Relaxed structures: P6/mmm TaB2(10-11) on Fd-3m LaMg2(110)

4 cells of TaB2(10-11) on 1 of LaMg2(110), with [1-210] along [1-10]; the film is strained by +3.0% and +0.5% in the plane and −0.3% along its normal. The learned potential PET-MAD placed the film on the substrate, for up to three pairs of terminations. DFT then relaxed up to 6 Å on each side of the interface, with the rest of the substrate held and the rest of the film rigid, and the same atoms of each slab alone.

The interface (48 B, 8 La, 16 Mg and 24 Ta atoms), relaxed in r2SCAN+rVV10:
96
Lattice="6.1934 0 0 0 8.7588 0 0 0 38.4" pbc="T T F"
Mg 6.19 3.425 7.417
Mg 3.099 7.51 7.413
Mg 1.542 1.086 8.862
Mg 4.64 1.092 8.867
La 3.087 4.386 8.896
La 0.006 6.554 8.895
Mg 0 3.299 10.412
Mg 3.097 7.641 10.409
La 3.098 2.196 11.919
Mg 1.55 5.472 11.943
Mg 4.645 5.475 11.943
La 6.188 8.752 11.924
Mg 0.001 3.297 13.496
Mg 3.094 7.651 13.505
Mg 1.543 1.09 14.921
Mg 4.651 1.09 14.921
La 3.102 4.505 15.029
La 6.19 6.476 15.018
Mg 0.003 3.331 16.592
Mg 3.098 7.579 16.666
La 3.099 1.961 17.888
La 0.003 0.153 17.961
Mg 1.565 5.413 18.255
Mg 4.634 5.414 18.255
B 1.54 1.649 20.106
B 4.66 1.649 20.106
B 0.003 6.077 20.066
B 3.1 6.059 20.14
Ta 0.003 3.543 20.447
Ta 1.586 7.936 20.534
Ta 4.614 7.936 20.534
Ta 3.1 3.598 20.553
B 0.003 1.056 20.679
B 3.1 1.088 20.673
B 1.545 5.46 20.686
B 4.655 5.46 20.686
B 1.542 4.293 22.15
B 4.658 4.293 22.15
B 0.003 8.662 22.156
B 3.1 8.687 22.171
Ta 1.55 1.79 22.497
Ta 4.649 1.79 22.497
Ta 0.003 6.17 22.493
Ta 3.1 6.167 22.528
B 0.003 3.689 22.801
B 3.1 3.713 22.835
B 1.554 8.082 22.84
B 4.646 8.082 22.84
B 0.003 2.522 24.209
B 3.1 2.527 24.218
B 1.549 6.902 24.22
B 4.651 6.902 24.22
Ta 0.003 0.056 24.58
Ta 3.1 0.059 24.568
Ta 1.546 4.426 24.567
Ta 4.654 4.426 24.567
B 1.552 1.945 24.904
B 4.648 1.945 24.904
B 0.003 6.324 24.904
B 3.1 6.324 24.904
B 1.552 0.794 26.286
B 4.648 0.794 26.286
B 0.003 5.174 26.286
B 3.1 5.174 26.286
Ta 0.003 2.707 26.632
Ta 3.1 2.707 26.632
Ta 1.552 7.086 26.632
Ta 4.648 7.086 26.632
B 0.003 0.226 26.974
B 3.1 0.226 26.974
B 1.552 4.605 26.974
B 4.648 4.605 26.974
B 1.551 3.431 28.356
B 4.648 3.431 28.356
B 0.003 7.811 28.356
B 3.1 7.811 28.356
Ta 1.553 0.961 28.678
Ta 4.649 0.961 28.678
Ta 0.004 5.34 28.678
Ta 3.101 5.34 28.678
B 0.004 2.828 29.039
B 3.1 2.828 29.039
B 1.552 7.208 29.039
B 4.649 7.208 29.039
B 0.004 1.692 30.714
B 3.101 1.692 30.714
Ta 1.552 3.589 30.665
Ta 4.649 3.589 30.665
B 1.552 6.072 30.714
B 4.649 6.072 30.714
Ta 0.004 7.969 30.665
Ta 3.1 7.969 30.665
B 1.552 1.033 31.057
B 4.649 1.033 31.057
B 0.004 5.412 31.057
B 3.101 5.412 31.057

The strained slab of P6/mmm TaB2(10-11) alone (48 B and 24 Ta atoms), relaxed in r2SCAN+rVV10:
72
Lattice="6.1934 0 0 0 8.7588 0 0 0 24" pbc="T T F"
B 1.552 1.757 6.532
B 4.648 1.757 6.532
B 0.003 6.136 6.532
B 3.1 6.136 6.532
B 0.003 1.111 6.861
B 3.1 1.111 6.861
Ta 0.003 3.61 6.943
Ta 3.1 3.61 6.943
B 1.552 5.49 6.862
B 4.648 5.49 6.861
Ta 1.552 7.99 6.943
Ta 4.648 7.99 6.943
B 1.552 4.358 8.561
B 4.648 4.358 8.561
B 0.003 8.737 8.561
B 3.1 8.737 8.561
Ta 1.552 1.85 8.928
Ta 4.648 1.85 8.928
Ta 0.003 6.229 8.928
Ta 3.1 6.229 8.928
B 0.003 3.745 9.235
B 3.1 3.745 9.235
B 1.552 8.124 9.235
B 4.648 8.124 9.235
B 0.003 2.56 10.62
B 3.1 2.56 10.62
B 1.552 6.939 10.62
B 4.648 6.939 10.62
Ta 0.003 0.071 10.975
Ta 3.1 0.071 10.975
Ta 1.552 4.45 10.975
Ta 4.648 4.45 10.975
B 1.552 1.979 11.311
B 4.648 1.979 11.311
B 0.003 6.358 11.311
B 3.1 6.358 11.311
B 1.552 0.829 12.692
B 4.648 0.829 12.692
B 0.003 5.208 12.692
B 3.1 5.208 12.692
Ta 0.003 2.741 13.039
Ta 3.1 2.741 13.039
Ta 1.552 7.12 13.039
Ta 4.649 7.12 13.039
B 0.003 0.26 13.38
B 3.1 0.26 13.38
B 1.552 4.64 13.38
B 4.648 4.64 13.38
B 1.551 3.466 14.763
B 4.648 3.466 14.763
B 0.003 7.845 14.763
B 3.1 7.845 14.763
Ta 1.553 0.995 15.084
Ta 4.65 0.995 15.084
Ta 0.005 5.375 15.084
Ta 3.101 5.375 15.084
B 0.004 2.863 15.446
B 3.1 2.863 15.446
B 1.552 7.242 15.446
B 4.649 7.242 15.446
B 0.004 1.727 17.12
B 3.101 1.727 17.12
Ta 1.552 3.624 17.072
Ta 4.649 3.624 17.072
B 1.552 6.106 17.12
B 4.649 6.106 17.12
Ta 0.004 8.003 17.072
Ta 3.101 8.003 17.072
B 1.552 1.067 17.463
B 4.649 1.067 17.463
B 0.004 5.447 17.463
B 3.101 5.447 17.463

The interface (48 B, 8 La, 16 Mg and 24 Ta atoms), relaxed in r2SCAN+rVV10:
96
Lattice="6.1934 0 0 0 8.7588 0 0 0 35.84" pbc="T T F"
Mg 1.547 5.476 6.641
Mg 4.639 5.47 6.639
La 3.1 2.269 6.744
La 6.189 8.668 6.749
Mg 0.001 3.209 7.966
Mg 3.098 7.732 7.971
La 3.093 4.299 9.487
La 6.19 6.649 9.482
Mg 1.549 1.097 9.604
Mg 4.648 1.092 9.605
Mg 0 3.285 11.073
Mg 3.097 7.664 11.073
La 0.034 0.07 12.617
Mg 1.531 5.483 12.606
La 3.084 2.143 12.651
Mg 4.632 5.482 12.716
Mg 6.113 3.192 13.983
Mg 3.136 7.746 13.998
Mg 4.86 1.049 15.857
Mg 1.773 1.059 15.953
La 2.376 4.234 15.994
La 0.351 6.812 15.96
Mg 5.294 3.727 16.646
Mg 3.485 7.363 16.698
B 5.077 8.531 18.239
B 0.496 4.261 18.342
B 1.98 8.539 18.255
B 3.584 4.211 18.384
Ta 0.463 1.726 18.672
Ta 3.556 1.732 18.668
Ta 1.999 6.095 18.808
Ta 5.068 6.075 18.785
B 0.435 7.956 18.83
B 2.025 3.616 18.869
B 5.132 3.614 18.976
B 3.535 7.99 18.953
B 2.006 2.433 20.341
B 5.108 2.423 20.355
B 0.446 6.836 20.386
B 3.546 6.835 20.41
Ta 0.463 4.316 20.734
Ta 3.548 4.296 20.745
Ta 1.989 8.704 20.707
Ta 5.098 8.698 20.698
B 0.461 1.841 21.021
B 3.55 1.845 21.021
B 1.997 6.241 21.083
B 5.096 6.235 21.072
B 0.454 0.677 22.428
B 3.55 0.675 22.422
B 2.005 5.057 22.449
B 5.103 5.053 22.441
Ta 2.002 2.572 22.782
Ta 5.103 2.575 22.788
Ta 0.452 6.971 22.797
Ta 3.55 6.972 22.797
B 2.003 0.096 23.123
B 5.1 0.096 23.123
B 0.455 4.476 23.123
B 3.551 4.476 23.123
B 0.455 3.325 24.504
B 3.551 3.325 24.504
B 2.003 7.705 24.504
B 5.1 7.705 24.504
Ta 0.455 0.858 24.85
Ta 3.552 0.858 24.85
Ta 2.003 5.237 24.85
Ta 5.1 5.237 24.85
B 2.003 2.757 25.192
B 5.1 2.757 25.192
B 0.455 7.136 25.192
B 3.551 7.136 25.192
B 2.003 1.583 26.575
B 5.099 1.583 26.575
B 0.454 5.962 26.575
B 3.551 5.962 26.575
Ta 0.456 3.492 26.896
Ta 3.553 3.492 26.896
Ta 2.004 7.871 26.896
Ta 5.101 7.871 26.896
B 0.455 0.98 27.258
B 3.552 0.98 27.258
B 2.003 5.359 27.258
B 5.1 5.359 27.258
Ta 2.004 1.741 28.884
Ta 5.1 1.741 28.884
B 2.004 4.223 28.932
B 5.1 4.223 28.932
Ta 0.455 6.12 28.884
Ta 3.552 6.12 28.884
B 0.455 8.603 28.932
B 3.552 8.603 28.932
B 0.455 3.564 29.275
B 3.552 3.564 29.275
B 2.004 7.943 29.275
B 5.1 7.943 29.275

The interface (48 B, 8 La, 16 Mg and 24 Ta atoms), relaxed in r2SCAN+rVV10:
96
Lattice="6.1934 0 0 0 8.7588 0 0 0 38.4" pbc="T T F"
Mg 6.191 3.549 7.243
Mg 1.536 1.199 8.682
Mg 4.644 1.201 8.683
La 3.091 4.404 8.704
La 0.004 6.64 8.792
Mg 3.097 7.663 10.079
Mg 6.192 3.361 10.212
La 6.19 8.706 11.614
La 3.092 2.219 11.704
Mg 1.558 5.491 11.726
Mg 4.638 5.498 11.725
Mg 0 3.285 13.23
Mg 3.097 7.664 13.23
La 3.101 4.398 14.724
Mg 1.545 1.112 14.829
Mg 4.653 1.111 14.829
La 0.003 6.507 14.8
Mg 3.101 7.546 16.073
Mg 0.005 3.343 16.335
La 3.101 2.512 17.937
Mg 1.57 5.557 18.018
Mg 4.643 5.556 18.018
La 0.011 8.631 18.006
Mg 3.109 8.082 18.712
B 0.013 2.627 20.205
B 1.556 7.092 20.255
B 4.662 7.092 20.255
B 3.11 2.651 20.447
Ta 1.575 0.811 20.744
Ta 4.644 0.811 20.744
B 1.545 3.279 20.713
B 4.674 3.279 20.71
Ta 0.013 5.154 20.665
Ta 3.109 5.154 20.67
B 0.012 7.68 20.833
B 3.109 7.648 20.966
B 1.554 4.442 22.318
B 4.664 4.443 22.318
B 3.109 0.049 22.385
B 0.013 0.061 22.35
Ta 0.013 2.575 22.697
Ta 3.109 2.578 22.73
Ta 1.554 6.937 22.69
Ta 4.664 6.936 22.69
B 1.559 0.656 23.039
B 4.659 0.656 23.039
B 0.013 5.034 22.993
B 3.109 5.027 22.998
B 1.559 1.845 24.408
B 4.66 1.845 24.409
B 0.013 6.218 24.402
B 3.109 6.214 24.4
Ta 1.56 4.322 24.759
Ta 4.659 4.322 24.759
Ta 0.013 8.682 24.766
Ta 3.109 8.692 24.764
B 0.013 2.416 25.097
B 3.109 2.416 25.097
B 1.561 6.795 25.097
B 4.658 6.795 25.097
B 0.013 3.566 26.479
B 3.109 3.566 26.479
B 1.561 7.946 26.479
B 4.658 7.946 26.479
Ta 1.561 1.654 26.825
Ta 4.658 1.654 26.825
Ta 0.013 6.034 26.825
Ta 3.11 6.034 26.825
B 1.561 4.135 27.166
B 4.658 4.135 27.166
B 0.013 8.514 27.166
B 3.109 8.514 27.166
B 0.012 0.929 28.549
B 3.109 0.929 28.549
B 1.561 5.309 28.549
B 4.657 5.309 28.549
Ta 0.014 3.4 28.87
Ta 3.111 3.4 28.87
Ta 1.562 7.779 28.87
Ta 4.659 7.779 28.87
B 1.561 1.532 29.232
B 4.658 1.532 29.232
B 0.013 5.912 29.232
B 3.11 5.912 29.232
Ta 0.013 0.771 30.858
Ta 3.11 0.771 30.858
B 1.562 2.668 30.906
B 4.658 2.668 30.906
Ta 1.562 5.151 30.858
Ta 4.658 5.151 30.858
B 0.013 7.048 30.906
B 3.11 7.048 30.906
B 0.013 3.328 31.249
B 3.11 3.328 31.249
B 1.562 7.707 31.249
B 4.658 7.707 31.249
